Relaxed structures: Pmmn Ag3Sn(100) on I41/a SrAu2O4(100)

2 cells of Ag3Sn(100) on 1 of SrAu2O4(100), with [010] along [010]; the film is strained by +2.6% and −1.2% in the plane and −0.4% along its normal. The learned potential PET-MAD placed the film on the substrate, for up to three pairs of terminations. DFT then relaxed up to 6 Å on each side of the interface, with the rest of the substrate held and the rest of the film rigid, and the same atoms of each slab alone.

The interface (30 Ag, 24 Au, 48 O, 10 Sn and 12 Sr atoms), relaxed in r2SCAN+rVV10:
124
Lattice="6.1756 0 0 0 10.201 0 0 0 43.2" pbc="T T F"
O 0.914 8 6.676
Au 6.035 6.366 6.914
O 5.31 4.56 7.122
O 4.328 7.287 7.327
O 1.248 0.521 7.666
Sr 6.114 2.442 8.285
Au 1.55 8.918 8.323
Sr 3.256 5.217 8.37
Au 4.583 8.946 8.364
O 4.748 0.519 9.248
O 1.825 7.109 9.232
O 3.986 3.057 9.638
O 0.998 4.581 9.62
Au 3.018 1.291 9.842
Au 0.085 6.352 9.867
O 5.341 8.123 10.115
O 2.163 9.704 10.084
O 1.278 2.072 10.469
O 4.486 5.605 10.494
Sr 0 0.019 11.385
Au 1.546 3.822 11.393
Au 4.639 3.819 11.393
Sr 3.086 7.666 11.411
O 4.836 2.052 12.322
O 1.748 5.599 12.322
O 0.922 8.149 12.74
O 4.01 9.703 12.74
Au 3.088 1.275 12.944
Au 0 6.376 12.944
O 2.166 3.049 13.148
O 5.253 4.602 13.148
O 1.34 0.498 13.565
O 4.428 7.152 13.565
Sr 0 2.55 14.488
Sr 3.088 5.101 14.488
Au 1.544 8.926 14.488
Au 4.632 8.926 14.488
O 4.836 0.498 15.41
O 1.748 7.152 15.41
O 4.01 3.049 15.827
O 0.922 4.602 15.827
Au 3.088 1.275 16.031
Au 0 6.376 16.031
O 5.253 8.149 16.235
O 2.166 9.703 16.235
O 1.34 2.052 16.653
O 4.428 5.599 16.653
Sr 0 0 17.575
Au 1.544 3.825 17.575
Au 4.632 3.825 17.575
Sr 3.088 7.651 17.575
O 4.836 2.052 18.497
O 1.748 5.599 18.497
O 0.922 8.149 18.915
O 4.01 9.703 18.915
Au 3.088 1.275 19.119
Au 0 6.376 19.119
O 2.166 3.049 19.323
O 5.253 4.602 19.323
O 1.339 0.505 19.745
O 4.435 7.146 19.763
Sr 6.137 2.598 20.644
Au 4.638 8.928 20.648
Sr 3.138 5.037 20.698
Au 1.538 8.93 20.652
O 4.835 0.514 21.54
O 1.748 7.148 21.545
O 4.014 3.027 21.999
O 0.97 4.665 22.036
Au 3.095 1.294 22.176
Au 0.028 6.401 22.269
O 5.283 8.178 22.411
O 2.126 9.698 22.412
O 1.345 2.077 22.733
O 4.497 5.63 22.994
Sr 6.088 0.124 23.595
Sr 3.151 7.599 23.565
Au 1.543 3.797 23.73
Au 4.776 3.936 24.096
O 1.766 5.607 24.717
O 5.212 2.152 25.003
O 4.152 9.318 25.042
Au 2.953 0.739 25.105
O 1.979 2.601 25.357
Sn 0.403 6.928 25.715
Sn 0.304 2.364 26.605
Ag 5.099 4.922 26.742
Ag 1.592 9.255 26.801
Ag 2.166 5.015 26.907
Ag 3.765 7.424 26.864
Ag 5.078 10.028 27.007
Ag 3.589 2.514 27.13
Ag 1.9 1.49 29.15
Ag 0.468 4.151 29.105
Ag 1.868 6.752 29.076
Ag 5.13 6.637 29.172
Sn 3.435 9.217 29.18
Ag 5.065 1.551 29.285
Sn 3.499 4.23 29.253
Ag 0.337 9.211 29.272
Sn 0.401 2.349 31.576
Ag 3.494 2.352 31.576
Ag 1.947 4.941 31.577
Ag 5.027 4.935 31.576
Sn 0.401 7.449 31.576
Ag 3.494 7.453 31.576
Ag 1.947 10.041 31.577
Ag 5.027 10.035 31.576
Ag 1.887 1.566 33.964
Ag 5.09 1.564 33.967
Ag 0.402 4.082 33.95
Sn 3.488 4.15 33.956
Ag 1.887 6.666 33.964
Ag 5.09 6.664 33.967
Ag 0.402 9.183 33.95
Sn 3.488 9.251 33.956
Ag 3.486 2.324 36.279
Ag 1.906 4.91 36.284
Ag 5.07 4.909 36.286
Ag 3.486 7.424 36.279
Ag 1.906 10.01 36.284
Ag 5.07 10.009 36.286
Sn 0.4 2.326 36.553
Sn 0.4 7.426 36.553

The strained slab of Pmmn Ag3Sn(100) alone (30 Ag and 10 Sn atoms), relaxed in r2SCAN+rVV10:
40
Lattice="6.1756 0 0 0 10.201 0 0 0 23.04" pbc="T T F"
Sn 0.378 2.328 6.638
Sn 0.378 7.429 6.637
Ag 3.464 2.295 6.793
Ag 1.88 4.9 6.765
Ag 5.05 4.897 6.765
Ag 3.465 7.394 6.793
Ag 1.88 9.998 6.764
Ag 5.049 10 6.765
Ag 1.881 1.549 9.13
Ag 5.052 1.549 9.13
Ag 0.38 4.091 9.142
Sn 3.466 4.141 9.089
Ag 5.053 6.649 9.129
Ag 1.881 6.651 9.131
Ag 0.377 9.192 9.142
Sn 3.465 9.241 9.089
Sn 0.38 2.337 11.514
Ag 3.473 2.341 11.515
Ag 1.925 4.929 11.515
Ag 5.005 4.923 11.515
Sn 0.38 7.438 11.514
Ag 3.473 7.441 11.515
Ag 1.925 10.03 11.515
Ag 5.005 10.024 11.515
Ag 1.866 1.554 13.903
Ag 5.068 1.552 13.906
Ag 0.381 4.071 13.889
Sn 3.466 4.139 13.895
Ag 1.866 6.655 13.903
Ag 5.068 6.653 13.906
Ag 0.381 9.171 13.889
Sn 3.466 9.239 13.895
Ag 3.465 2.312 16.218
Ag 1.884 4.898 16.223
Ag 5.049 4.897 16.225
Ag 3.465 7.413 16.218
Ag 1.884 9.999 16.223
Ag 5.049 9.998 16.225
Sn 0.379 2.314 16.492
Sn 0.379 7.415 16.492
